Relaxed surfaces of HgGaS2Cl (Pnnm)

Miller indices refer to the conventional cell with roughly a = 5.8 Å, b = 21.9 Å, c = 3.7 Å. A slab's termination, or an adsorbate's site, needn't be the most stable one. Unless it was free, the lattice is the bulk crystal's, which may come from another functional.

A (010) slab (4 Cl, 4 Ga, 4 Hg and 8 S atoms), relaxed in r2SCAN+rVV10:
20
Lattice="3.7308 0 0 0 5.811 0 0 0 33.8507" pbc="T T F"
Cl 1.865 1.489 7.002
S 0 4.46 8.213
Ga 1.865 5.786 8.535
Hg 0 2.776 9.978
S 1.865 1.11 10.519
S 0 4.013 12.418
Hg 1.865 5.681 12.956
Ga 0 2.873 14.402
S 1.865 1.553 14.727
Cl 0 4.434 15.899
Cl 0 1.377 17.952
S 1.865 4.258 19.124
Ga 0 2.938 19.449
Hg 1.865 0.13 20.895
S 0 1.798 21.433
S 1.865 4.701 23.332
Hg 0 3.035 23.872
Ga 1.865 0.025 25.316
S 0 1.351 25.637
Cl 1.865 4.322 26.848

A (010) slab (8 Cl, 8 Ga, 8 Hg and 16 S atoms), relaxed in r2SCAN+rVV10 with the first 20 atoms held:
40
Lattice="3.7308 0 0 0 5.811 0 0 0 55.5942" pbc="T T F"
Cl 0 1.383 17.942
S 1.865 4.274 19.104
Ga 0 2.954 19.432
Hg 1.865 0.142 20.877
S 0 1.81 21.415
S 1.865 4.715 23.307
Hg 0 3.048 23.846
Ga 1.865 0.049 25.29
S 0 1.369 25.619
Cl 1.865 4.288 26.781
Cl 1.865 1.523 28.814
S 0 4.442 29.976
Ga 1.865 5.762 30.304
Hg 0 2.763 31.748
S 1.865 1.096 32.287
S 0 4.001 34.179
Hg 1.865 5.669 34.718
Ga 0 2.857 36.162
S 1.865 1.537 36.49
Cl 0 4.428 37.652
Cl 1.865 1.489 7.002
S 0 4.46 8.213
Ga 1.865 5.786 8.535
Hg 0 2.776 9.978
S 1.865 1.11 10.519
S 0 4.013 12.418
Hg 1.865 5.681 12.956
Ga 0 2.873 14.402
S 1.865 1.553 14.727
Cl 0 4.434 15.899
Cl 0 1.377 39.695
S 1.865 4.258 40.867
Ga 0 2.938 41.193
Hg 1.865 0.13 42.638
S 0 1.798 43.177
S 1.865 4.701 45.075
Hg 0 3.035 45.616
Ga 1.865 0.025 47.059
S 0 1.351 47.381
Cl 1.865 4.322 48.592
